Relaxed crystal structures

K2PbBe2F8 (R-3m), relaxed in r2SCAN:
{"group": "R-3m", "cell": {"a": 5.401, "c": 20.465}, "sites": [["K", "6c", 0, 0, 0.2025], ["Pb", "3a", 0, 0, 0], ["Be", "6c", 0, 0, 0.403], ["F", "6c", 0, 0, 0.3279], ["F", "18h", 0.1566, 0.8434, 0.5717]]}

K2SrBe2F8 (R-3m), relaxed in r2SCAN:
{"group": "R-3m", "cell": {"a": 5.368, "c": 20.432}, "sites": [["K", "6c", 0, 0, 0.2016], ["Sr", "3a", 0, 0, 0], ["Be", "6c", 0, 0, 0.4025], ["F", "6c", 0, 0, 0.327], ["F", "18h", 0.1577, 0.8423, 0.573]]}

K2Al2Sb2O7 (R-3m), relaxed in r2SCAN:
{"group": "R-3m", "cell": {"a": 5.661, "c": 25.039}, "sites": [["K", "6c", 0, 0, 0.1991], ["Al", "6c", 0, 0, 0.068], ["Sb", "6c", 0, 0, 0.3892], ["O", "3a", 0, 0, 0], ["O", "18h", 0.1645, 0.8355, 0.0967]]}

K2Al2Sb2O7 (R-3m), relaxed in PBEsol:
{"group": "R-3m", "cell": {"a": 5.662, "c": 25.167}, "sites": [["K", "6c", 0, 0, 0.1992], ["Al", "6c", 0, 0, 0.0679], ["Sb", "6c", 0, 0, 0.3893], ["O", "3a", 0, 0, 0], ["O", "18h", 0.1644, 0.8356, 0.0971]]}

K2Pb2Ge2O7 (R-3m), relaxed in r2SCAN:
{"group": "R-3m", "cell": {"a": 5.862, "c": 24.983}, "sites": [["K", "6c", 0, 0, 0.2022], ["Ge", "6c", 0, 0, 0.0707], ["Pb", "6c", 0, 0, 0.3772], ["O", "3a", 0, 0, 0], ["O", "18h", 0.16, 0.84, 0.0959]]}

K2Ga2As2O7 (R-3m), relaxed in r2SCAN:
{"group": "R-3m", "cell": {"a": 5.517, "c": 26.016}, "sites": [["K", "6c", 0, 0, 0.197], ["Ga", "6c", 0, 0, 0.0675], ["As", "6c", 0, 0, 0.3988], ["O", "3a", 0, 0, 0], ["O", "18h", 0.1728, 0.8272, 0.1001]]}

K2Al2As2O7 (R-3m), relaxed in r2SCAN:
{"group": "R-3m", "cell": {"a": 5.448, "c": 25.328}, "sites": [["K", "6c", 0, 0, 0.1992], ["Al", "6c", 0, 0, 0.0666], ["As", "6c", 0, 0, 0.3948], ["O", "3a", 0, 0, 0], ["O", "18h", 0.1701, 0.8299, 0.0965]]}

K2Ge4O7 (R-3m), relaxed in r2SCAN:
{"group": "R-3m", "cell": {"a": 5.537, "c": 25.112}, "sites": [["K", "6c", 0, 0, 0.204], ["Ge", "6c", 0, 0, 0.0687], ["Ge", "6c", 0, 0, 0.3862], ["O", "3a", 0, 0, 0], ["O", "18h", 0.1688, 0.8312, 0.0952]]}
